Relaxed structures: MgZn3W4O16

In MgZn3W4O16, one O atom in 32 (site 8 of 8) was replaced by N, S or Se. All runs used one cell of 48 atoms, in which the atoms and the lattice relaxed.

MgZn3W4O16 (P2), relaxed in HSE06:
{"group": "P2", "cell": {"a": 6.755, "b": 5.73, "c": 6.837, "beta": 92.59}, "sites": [["Mg", "1a", 0, 0.0027, 0], ["O", "2e", 0.0471, 0.7073, 0.1966], ["O", "2e", 0.0494, 0.2251, 0.2367], ["O", "2e", 0.2003, 0.4376, 0.5134], ["O", "2e", 0.2032, 0.9579, 0.5516], ["O", "2e", 0.2969, 0.9582, 0.9489], ["O", "2e", 0.2985, 0.4367, 0.9865], ["O", "2e", 0.451, 0.2264, 0.2632], ["O", "2e", 0.4518, 0.7039, 0.3013], ["W", "1b", 0, 0.1494, 0.5], ["W", "1c", 0.5, 0.1486, 0], ["W", "2e", 0.2485, 0.5129, 0.2496], ["Zn", "1d", 0.5, 0.0143, 0.5], ["Zn", "2e", 0.2515, 0.6483, 0.7495]]}

MgZn3W4O16 (P2), relaxed in r2SCAN+D3(BJ)-ATM:
{"group": "P2", "cell": {"a": 6.746, "b": 5.699, "c": 6.799, "beta": 92.88}, "sites": [["Mg", "1a", 0, 0.0007, 0], ["O", "2e", 0.0454, 0.7099, 0.197], ["O", "2e", 0.0489, 0.2248, 0.2349], ["O", "2e", 0.2014, 0.438, 0.516], ["O", "2e", 0.2049, 0.9544, 0.5519], ["O", "2e", 0.2955, 0.9548, 0.9486], ["O", "2e", 0.2979, 0.4375, 0.9846], ["O", "2e", 0.452, 0.2257, 0.2655], ["O", "2e", 0.4538, 0.7075, 0.3017], ["W", "1b", 0, 0.148, 0.5], ["W", "1c", 0.5, 0.1476, 0], ["W", "2e", 0.2488, 0.5141, 0.2502], ["Zn", "1d", 0.5, 0.0104, 0.5], ["Zn", "2e", 0.2513, 0.6519, 0.7499]]}

N substituting for O (site 8 of 8) in MgZn3W4O16 (P2), 1 in 32, spin-polarized, relaxed in HSE06:
48
Lattice="-6.7758 5.7674 -0.0424 6.7518 5.7393 0.0092 0.3415 -5.7341 -6.8165" pbc="T T T"
O -1.684 -3.241 -6.755
W -3.051 0.897 -6.845
O -1.698 2.549 -6.746
O -1.697 -0.189 -6.496
O 5.067 -0.242 -6.48
O 0.559 -1.691 -5.478
O 0.557 4.083 -5.52
O -6.178 1.311 -5.239
O 0.598 1.294 -5.219
W 1.87 2.937 -5.165
W 1.917 -2.792 -5.115
Zn -1.479 -2.046 -5.115
O 3.293 1.309 -5.055
O -3.471 1.356 -5.055
Zn -1.487 3.755 -5.121
O -3.505 4.078 -4.798
N 3.319 4.08 -4.71
O -1.219 5.526 -3.795
O -1.148 -0.218 -3.745
Zn -3.231 0.062 -3.482
O -1.167 2.529 -3.524
O 5.577 2.5 -3.48
Zn 3.551 0.119 -3.423
W 0.188 0.874 -3.398
O -5.264 2.541 -3.353
W 0.141 6.626 -3.427
O 1.541 2.548 -3.337
O 1.552 -0.221 -3.048
O 1.477 5.529 -3.042
O -2.963 4.042 -2.078
O 3.8 4.019 -2.048
O -2.956 1.288 -1.839
Zn -4.987 3.765 -1.764
O -2.982 7.067 -1.826
W -1.609 2.949 -1.733
W 5.167 2.941 -1.683
Zn 1.774 3.742 -1.708
O -0.237 1.309 -1.615
O -0.28 7.057 -1.624
O -0.266 9.832 -1.376
O -0.269 4.066 -1.35
O -4.744 5.519 -0.359
O 2.008 5.523 -0.365
O 2.009 2.514 -0.093
O 2.017 8.292 -0.122
Mg 0.002 0.018 -0.002
Mg -0.019 5.749 -0.02
W 3.387 6.595 -0.022

N substituting for O (site 8 of 8) in MgZn3W4O16 (P2), 1 in 32, spin-polarized, relaxed in PBEsol:
48
Lattice="-6.754 5.7223 -0.0147 6.7625 5.7326 -0.0024 0.3448 -5.7168 -6.7871" pbc="T T T"
Mg 0.342 -0.004 -6.794
O -1.67 -3.239 -6.7
O -1.677 2.527 -6.691
O 5.085 -0.252 -6.444
O -1.67 -0.221 -6.444
O 0.555 -1.68 -5.451
O 0.576 4.072 -5.477
O -6.147 1.283 -5.204
O 0.605 1.277 -5.201
W 1.934 -2.781 -5.082
Zn -1.474 -2.002 -5.094
W 1.928 2.938 -5.104
Zn -1.442 3.754 -5.097
O -3.451 1.33 -4.995
O 3.301 1.304 -5.007
O -3.457 4.061 -4.751
N 3.355 4.087 -4.697
O -1.201 5.477 -3.765
O -1.156 -0.252 -3.718
O -1.149 2.512 -3.523
O 5.593 2.504 -3.503
Zn -3.222 0.02 -3.446
Zn 3.553 0.076 -3.406
W 0.189 0.862 -3.396
W 0.166 6.593 -3.409
O -5.238 2.511 -3.292
O 1.555 2.535 -3.29
O 1.566 -0.24 -3.026
O 1.517 5.486 -3.01
O -2.957 4.03 -2.066
O 3.792 4.022 -2.073
O -2.948 1.269 -1.838
O -2.954 7.021 -1.818
W -1.586 2.924 -1.715
W 5.179 2.935 -1.693
Zn -4.964 3.754 -1.724
Zn 1.787 3.756 -1.693
O -0.24 1.302 -1.593
O -0.26 7.025 -1.593
O -0.228 9.794 -1.355
O -0.242 4.058 -1.339
O 2.016 5.484 -0.365
O -4.73 5.461 -0.345
O 2.018 2.512 -0.111
O 2.05 8.258 -0.128
Mg -0.001 0.001 -0.001
W -3.379 6.595 -0.015
W 3.394 6.583 -0.028

N substituting for O (site 8 of 8) in MgZn3W4O16 (P2), 1 in 32, spin-polarized, relaxed in r2SCAN:
48
Lattice="-6.7674 5.7366 -0.0187 6.7657 5.7347 0.0002 0.347 -5.7244 -6.7956" pbc="T T T"
O -1.672 -3.237 -6.715
O -1.677 2.533 -6.704
O 5.091 -0.254 -6.458
O -1.674 -0.218 -6.46
O 0.56 -1.679 -5.457
O 0.568 4.077 -5.487
O -6.166 1.288 -5.211
O 0.601 1.277 -5.205
W 1.933 -2.779 -5.094
Zn -1.47 -2.016 -5.099
W 1.904 2.938 -5.127
Zn -1.459 3.753 -5.101
O -3.452 1.334 -5.01
O 3.308 1.299 -5.021
O -3.473 4.069 -4.764
N 3.349 4.084 -4.703
O -1.206 5.486 -3.767
O -1.155 -0.246 -3.723
O -1.16 2.518 -3.519
O 5.59 2.505 -3.495
Zn -3.225 0.037 -3.45
Zn 3.558 0.086 -3.41
W 0.189 0.856 -3.392
W 0.16 6.595 -3.41
O -5.244 2.522 -3.308
O 1.558 2.538 -3.306
O 1.564 -0.241 -3.034
O 1.509 5.495 -3.022
O -2.962 4.042 -2.065
O 3.8 4.029 -2.057
O -2.958 1.275 -1.834
O -2.97 7.033 -1.816
W -1.596 2.942 -1.718
W 5.181 2.946 -1.69
Zn -4.976 3.757 -1.734
Zn 1.786 3.751 -1.7
O -0.233 1.301 -1.596
O -0.261 7.031 -1.599
O -0.238 9.811 -1.36
O -0.249 4.064 -1.344
O 2.015 5.492 -0.361
O -4.74 5.475 -0.339
O 2.014 2.515 -0.106
O 2.032 8.271 -0.126
Mg 0.001 0.005 -0.001
Mg -0.007 5.723 -0.01
W -3.384 6.599 -0.016
W 3.395 6.578 -0.023

N substituting for O (site 8 of 8) in MgZn3W4O16 (P2), 1 in 32, spin-polarized, relaxed in r2SCAN+D3(BJ)-ATM:
48
Lattice="-6.7642 5.7272 -0.0171 6.7504 5.7111 -0.0039 0.3553 -5.7068 -6.7779" pbc="T T T"
W -3.027 0.875 -6.79
O -1.665 -3.224 -6.694
O -1.674 2.528 -6.684
O 5.089 -0.262 -6.445
O -1.666 -0.22 -6.443
O 0.563 4.072 -5.475
O 0.564 -1.668 -5.444
O -6.155 1.293 -5.199
O 0.602 1.273 -5.197
W 1.932 -2.77 -5.085
Zn -1.466 -2.001 -5.087
W 1.894 2.927 -5.122
Zn -1.461 3.748 -5.088
O -3.444 1.335 -4.993
O 3.307 1.293 -5.008
O -3.47 4.066 -4.751
N 3.339 4.068 -4.691
O -1.207 5.47 -3.76
O -1.151 -0.246 -3.716
O -1.164 2.511 -3.514
O 5.58 2.493 -3.493
Zn -3.216 0.038 -3.439
Zn 3.557 0.079 -3.403
W 0.195 0.854 -3.378
W 0.159 6.576 -3.4
O -5.238 2.52 -3.295
O 1.549 2.526 -3.297
O 1.564 -0.247 -3.027
O 1.504 5.473 -3.016
O -2.963 4.042 -2.06
O 3.79 4.02 -2.055
O -2.953 1.276 -1.832
O -2.973 7.017 -1.815
W -1.602 2.937 -1.718
W 5.167 2.934 -1.692
Zn 1.777 3.74 -1.699
Zn -4.975 3.756 -1.728
O -0.231 1.298 -1.588
O -0.265 7.012 -1.593
O -0.248 9.787 -1.359
O -0.252 4.055 -1.341
O 2.005 5.471 -0.362
O -4.739 5.46 -0.336
O 2.008 2.505 -0.11
O 2.017 8.243 -0.133
Mg 0.003 0.004 0
Mg -0.011 5.704 -0.012
W 3.387 6.554 -0.022

S substituting for O (site 8 of 8) in MgZn3W4O16 (P2), 1 in 32, relaxed in HSE06:
48
Lattice="-6.7875 5.883 -0.0759 6.7652 5.8576 0.0428 0.3071 -5.8512 -6.8731" pbc="T T T"
Mg 0.305 -5.816 -6.848
O -1.723 -3.379 -6.842
O -1.721 2.609 -6.808
O -1.728 -0.082 -6.662
O 5.04 -0.252 -6.516
O 0.451 4.111 -5.565
O 0.548 -1.75 -5.518
O -6.232 1.346 -5.289
O 0.564 1.276 -5.263
W 1.7 2.885 -5.293
Zn -1.301 -2.376 -5.185
Zn -1.562 3.799 -5.152
W 1.93 -2.852 -5.148
O 3.26 1.307 -5.109
O -3.507 1.459 -5.149
O -3.537 4.165 -4.847
S 3.378 4.278 -4.817
O -1.245 5.66 -3.802
O -1.162 -0.111 -3.724
Zn -3.209 0.319 -3.498
O -1.237 2.585 -3.526
Zn 3.553 0.188 -3.431
O 5.614 2.524 -3.43
O -5.264 2.575 -3.422
O 1.424 2.56 -3.379
W 0.125 6.754 -3.429
W 0.219 0.899 -3.346
O 1.564 -0.236 -3.068
O 1.46 5.661 -3.04
O -2.998 4.105 -2.051
O 3.822 4.065 -1.965
O -3.009 7.263 -1.877
O -2.974 1.337 -1.846
W -1.637 3.012 -1.754
Zn -5.007 3.809 -1.822
Zn 1.784 3.791 -1.781
O -0.231 1.339 -1.6
W 5.193 3.009 -1.639
O -0.282 7.188 -1.629
O -0.283 4.111 -1.359
O -0.242 10.02 -1.386
O 2.018 5.626 -0.358
O -4.781 5.725 -0.428
O 1.944 8.373 -0.152
O 2.019 2.609 -0.084
W -3.413 6.808 -0.092
Mg -0.022 5.83 -0.035
W 3.39 6.695 0.004

S substituting for O (site 8 of 8) in MgZn3W4O16 (P2), 1 in 32, relaxed in PBEsol:
48
Lattice="-6.775 5.807 -0.0388 6.7893 5.8243 0.0328 0.3127 -5.8116 -6.8417" pbc="T T T"
O -1.72 -3.348 -6.779
W 3.715 0.844 -6.823
Mg 0.324 5.83 -6.82
O -1.698 2.564 -6.741
O -1.694 -0.139 -6.593
O 5.072 -0.265 -6.468
O 0.561 -1.721 -5.498
O 0.473 4.084 -5.524
Zn -1.285 -2.279 -5.165
O 0.571 1.241 -5.235
O -6.196 1.305 -5.245
W 1.737 2.849 -5.232
W 1.956 -2.834 -5.115
O -3.484 1.408 -5.078
Zn -1.522 3.789 -5.124
O 3.267 1.282 -5.047
O -3.492 4.127 -4.779
S 3.406 4.249 -4.802
O -1.214 5.574 -3.771
O -1.17 -0.167 -3.7
O -1.219 2.548 -3.523
O 5.644 2.525 -3.455
Zn 3.566 0.11 -3.399
Zn -3.202 0.245 -3.424
W 0.159 6.684 -3.402
W 0.213 0.875 -3.331
O -5.247 2.533 -3.349
O 1.442 2.537 -3.33
O 1.573 -0.261 -3.039
O 1.514 5.584 -2.998
O -2.991 4.096 -2.05
O 3.827 4.067 -1.994
O -2.976 7.176 -1.861
O -2.967 1.321 -1.832
Zn -4.989 3.78 -1.763
Zn 1.804 3.792 -1.76
W -1.622 2.978 -1.737
O -0.241 1.323 -1.572
W 5.212 2.994 -1.65
O -0.262 7.118 -1.591
O -0.205 9.939 -1.351
O -0.253 4.082 -1.347
O -4.766 5.629 -0.414
O 2.04 5.554 -0.359
O 1.975 8.294 -0.156
O 2.038 2.595 -0.103
W -3.394 6.73 -0.068
Mg 0.004 5.762 -0.022

S substituting for O (site 8 of 8) in MgZn3W4O16 (P2), 1 in 32, relaxed in r2SCAN:
48
Lattice="-6.7881 5.8249 -0.0449 6.7942 5.8325 0.0323 0.3144 -5.821 -6.8493" pbc="T T T"
O -1.717 -3.351 -6.795
W 3.72 0.833 -6.836
O -1.697 2.579 -6.758
Mg 0.318 5.852 -6.833
O -1.701 -0.125 -6.614
O 5.078 -0.265 -6.486
O 0.562 -1.724 -5.501
O 0.468 4.096 -5.532
O -6.22 1.311 -5.252
W 1.727 2.864 -5.25
Zn -1.285 -2.304 -5.168
O 0.571 1.249 -5.244
W 1.957 -2.829 -5.124
O 3.278 1.278 -5.067
O -3.489 1.421 -5.097
Zn -1.531 3.791 -5.128
O -3.504 4.142 -4.798
S 3.406 4.245 -4.803
O -1.221 5.588 -3.774
O -1.167 -0.156 -3.707
O -1.233 2.56 -3.519
Zn 3.569 0.124 -3.408
Zn -3.206 0.267 -3.444
O -5.249 2.546 -3.367
O 5.647 2.528 -3.448
W 0.151 6.693 -3.408
W 0.217 0.872 -3.332
O 1.439 2.54 -3.342
O 1.573 -0.263 -3.05
O 1.505 5.601 -3.011
O -2.996 4.107 -2.047
O 3.837 4.075 -1.978
O -2.994 7.196 -1.864
O -2.979 1.323 -1.833
Zn -4.999 3.787 -1.774
Zn 1.803 3.79 -1.767
W -1.63 2.996 -1.739
O -0.234 1.32 -1.579
W 5.218 3.009 -1.647
O -0.261 7.131 -1.599
O -0.262 4.093 -1.352
O -0.211 9.964 -1.361
O 2.037 5.567 -0.357
O -4.777 5.651 -0.414
O 1.962 8.315 -0.155
O 2.034 2.603 -0.099
W -3.403 6.743 -0.076
Mg -0.002 5.779 -0.023

S substituting for O (site 8 of 8) in MgZn3W4O16 (P2), 1 in 32, relaxed in r2SCAN+D3(BJ)-ATM:
48
Lattice="-6.7792 5.7989 -0.0384 6.7895 5.8116 0.0297 0.3164 -5.7997 -6.8324" pbc="T T T"
O -1.713 -3.335 -6.771
W 3.72 0.829 -6.817
Mg 0.325 5.824 -6.812
O -1.69 2.563 -6.735
O -1.691 -0.139 -6.592
O 5.079 -0.267 -6.469
O 0.568 -1.71 -5.49
O 0.471 4.083 -5.516
Zn -1.28 -2.27 -5.153
O 0.568 1.238 -5.232
O -6.206 1.302 -5.238
W 1.727 2.85 -5.234
W 1.959 -2.817 -5.112
O -3.478 1.41 -5.077
Zn -1.524 3.779 -5.113
O 3.275 1.27 -5.048
O -3.495 4.127 -4.78
S 3.401 4.229 -4.791
O -1.213 5.559 -3.763
O -1.165 -0.172 -3.7
O -1.23 2.544 -3.511
Zn 3.568 0.112 -3.397
Zn -3.202 0.258 -3.426
O -5.24 2.533 -3.351
O 5.644 2.522 -3.447
W 0.156 6.664 -3.398
W 0.215 0.863 -3.323
O 1.438 2.527 -3.329
O 1.571 -0.269 -3.042
O 1.51 5.574 -3
O -2.988 4.099 -2.043
O 3.836 4.07 -1.977
O -2.987 7.165 -1.858
O -2.976 1.321 -1.826
Zn -4.99 3.775 -1.761
Zn 1.805 3.78 -1.761
W -1.626 2.985 -1.731
O -0.236 1.311 -1.57
W 5.215 3 -1.647
O -0.256 7.102 -1.59
O -0.207 9.928 -1.353
O -0.256 4.079 -1.348
O 2.038 5.54 -0.356
O -4.77 5.621 -0.411
O 1.961 8.281 -0.157
O 2.034 2.591 -0.103
W -3.395 6.71 -0.071
Mg 0.003 5.756 -0.023

Se substituting for O (site 8 of 8) in MgZn3W4O16 (P2), 1 in 32, relaxed in HSE06:
48
Lattice="-6.7827 5.9333 -0.0874 6.7727 5.923 0.0606 0.286 -5.9125 -6.9014" pbc="T T T"
Mg 0.277 -5.865 -6.864
O -1.736 -3.455 -6.882
O -1.727 2.633 -6.837
O -1.749 -0.046 -6.722
O 5.021 -0.254 -6.538
O 0.414 4.13 -5.585
O 0.549 -1.775 -5.538
O 0.547 1.269 -5.277
O -6.26 1.358 -5.31
W 1.644 2.88 -5.339
W 1.934 -2.876 -5.159
Zn -1.245 -2.521 -5.225
O -3.516 1.496 -5.186
Zn -1.579 3.81 -5.166
O 3.241 1.314 -5.136
O -3.538 4.198 -4.869
Se 3.409 4.348 -4.846
O -1.26 5.728 -3.797
O -1.161 -0.075 -3.713
Zn -3.2 0.397 -3.521
O -5.259 2.585 -3.451
O -1.255 2.61 -3.527
Zn 3.545 0.239 -3.442
O 5.624 2.542 -3.41
O 1.4 2.574 -3.398
W 0.116 6.815 -3.43
W 0.232 0.91 -3.334
O 1.574 -0.235 -3.071
O 1.445 5.719 -3.038
O -3.009 4.118 -2.028
O -2.981 1.35 -1.853
Zn -5.009 3.816 -1.854
O 3.829 4.086 -1.947
O -3.015 7.352 -1.894
W -1.639 3.033 -1.756
Zn 1.786 3.82 -1.801
W -1.575 8.978 -1.709
O -0.221 1.355 -1.596
O -0.279 7.256 -1.626
O -0.286 4.135 -1.358
O -0.221 10.111 -1.391
O 2.022 5.685 -0.353
O -4.788 5.819 -0.434
O 1.931 8.434 -0.158
O 2.026 2.654 -0.077
W -3.418 6.899 -0.115
Mg -0.023 5.874 -0.032
W 3.392 6.753 0.009

Se substituting for O (site 8 of 8) in MgZn3W4O16 (P2), 1 in 32, relaxed in PBEsol:
48
Lattice="-6.7727 5.8505 -0.0493 6.7959 5.8786 0.0516 0.2932 -5.8652 -6.8704" pbc="T T T"
O -1.737 -3.419 -6.823
O -1.707 2.586 -6.768
Mg 0.305 5.884 -6.83
O -1.716 -0.1 -6.654
O 5.051 -0.273 -6.486
O 0.563 -1.741 -5.518
O 0.442 4.106 -5.545
O -6.224 1.316 -5.264
W 1.68 2.84 -5.275
Zn -1.219 -2.444 -5.206
O 0.556 1.228 -5.246
W 1.96 -2.854 -5.123
O 3.248 1.279 -5.072
O -3.497 1.443 -5.116
Zn -1.541 3.812 -5.142
O -3.497 4.161 -4.793
Se 3.443 4.306 -4.836
O -1.225 5.625 -3.769
O -1.176 -0.124 -3.679
O -1.237 2.575 -3.526
Zn 3.558 0.133 -3.406
Zn -3.198 0.326 -3.448
O -5.245 2.54 -3.376
O 5.658 2.534 -3.43
W 0.152 6.731 -3.398
W 0.225 0.885 -3.317
O 1.415 2.553 -3.349
O 1.578 -0.267 -3.039
O 1.507 5.632 -2.996
O -3.003 4.115 -2.035
O 3.834 4.078 -1.982
O -2.985 7.252 -1.879
O -2.975 1.337 -1.837
Zn -4.994 3.791 -1.786
Zn 1.805 3.821 -1.776
W -1.628 2.999 -1.745
W -1.547 8.874 -1.679
O -0.232 1.342 -1.567
O -0.261 7.17 -1.586
O -0.19 10.017 -1.351
O -0.26 4.104 -1.345
O 2.043 5.598 -0.357
O -4.777 5.711 -0.424
O 1.961 8.338 -0.16
O 2.045 2.639 -0.094
W -3.402 6.811 -0.093
Mg 0.001 5.793 -0.015
W 3.4 6.701 0.027

Se substituting for O (site 8 of 8) in MgZn3W4O16 (P2), 1 in 32, relaxed in r2SCAN:
48
Lattice="-6.7874 5.8676 -0.0561 6.8038 5.8877 0.05 0.2945 -5.8736 -6.8766" pbc="T T T"
O -1.734 -3.423 -6.838
O -1.705 2.602 -6.784
Mg 0.302 5.907 -6.843
O -1.724 -0.084 -6.675
O 5.06 -0.271 -6.505
O 0.437 4.118 -5.552
O 0.563 -1.745 -5.519
O 0.557 1.238 -5.256
O -6.252 1.322 -5.271
W 1.671 2.855 -5.295
Zn -1.222 -2.468 -5.209
W 1.963 -2.847 -5.131
O 3.26 1.275 -5.093
O -3.504 1.457 -5.134
Zn -1.549 3.812 -5.143
O -3.51 4.176 -4.814
Se 3.445 4.302 -4.834
O -1.233 5.639 -3.772
O -1.17 -0.113 -3.69
Zn -3.2 0.346 -3.47
O -1.251 2.587 -3.523
Zn 3.563 0.152 -3.418
O 5.664 2.538 -3.423
O -5.248 2.555 -3.394
O 1.413 2.555 -3.36
W 0.144 6.74 -3.405
W 0.231 0.883 -3.318
O 1.579 -0.267 -3.051
O 1.496 5.649 -3.009
O -3.008 4.125 -2.032
O 3.847 4.09 -1.962
O -3.004 7.273 -1.884
O -2.988 1.337 -1.84
Zn -5.004 3.798 -1.8
Zn 1.805 3.819 -1.782
W -1.636 3.017 -1.746
W -1.552 8.907 -1.683
O -0.225 1.338 -1.574
O -0.259 7.182 -1.594
O -0.194 10.043 -1.362
O -0.269 4.114 -1.349
O 2.04 5.611 -0.356
O -4.788 5.732 -0.424
O 1.95 8.362 -0.161
O 2.041 2.647 -0.092
W -3.413 6.824 -0.103
Mg -0.006 5.811 -0.016
W 3.405 6.699 0.018

Se substituting for O (site 8 of 8) in MgZn3W4O16 (P2), 1 in 32, relaxed in r2SCAN+D3(BJ)-ATM:
48
Lattice="-6.7795 5.8396 -0.0503 6.7992 5.8637 0.0469 0.2969 -5.8491 -6.8587" pbc="T T T"
O -1.73 -3.404 -6.815
O -1.699 2.587 -6.76
Mg 0.308 5.878 -6.823
O -1.715 -0.097 -6.653
O 5.061 -0.273 -6.487
O 0.568 -1.73 -5.507
O 0.441 4.106 -5.537
O -6.239 1.314 -5.256
W 1.671 2.841 -5.279
Zn -1.216 -2.438 -5.193
O 0.555 1.227 -5.244
W 1.965 -2.834 -5.118
O 3.258 1.268 -5.075
O -3.494 1.447 -5.114
Zn -1.542 3.804 -5.13
O -3.502 4.162 -4.796
Se 3.442 4.282 -4.822
O -1.224 5.606 -3.763
O -1.17 -0.128 -3.681
Zn -3.196 0.336 -3.452
O -1.249 2.571 -3.516
Zn 3.562 0.136 -3.404
O -5.239 2.542 -3.377
O 5.662 2.53 -3.421
W 0.149 6.708 -3.395
W 0.228 0.872 -3.309
O 1.412 2.542 -3.349
O 1.577 -0.274 -3.042
O 1.503 5.619 -2.998
O -3 4.118 -2.03
O 3.846 4.083 -1.962
O -2.997 7.239 -1.878
O -2.986 1.334 -1.833
Zn -4.995 3.788 -1.784
Zn 1.807 3.808 -1.777
W -1.632 3.005 -1.74
W -1.548 8.87 -1.676
O -0.227 1.329 -1.566
O -0.256 7.15 -1.586
O -0.192 10.005 -1.353
O -0.264 4.1 -1.346
O 2.04 5.581 -0.356
O -4.782 5.698 -0.423
O 1.948 8.324 -0.165
O 2.041 2.635 -0.096
W -3.406 6.788 -0.098
Mg -0.001 5.784 -0.016
W 3.403 6.671 0.02
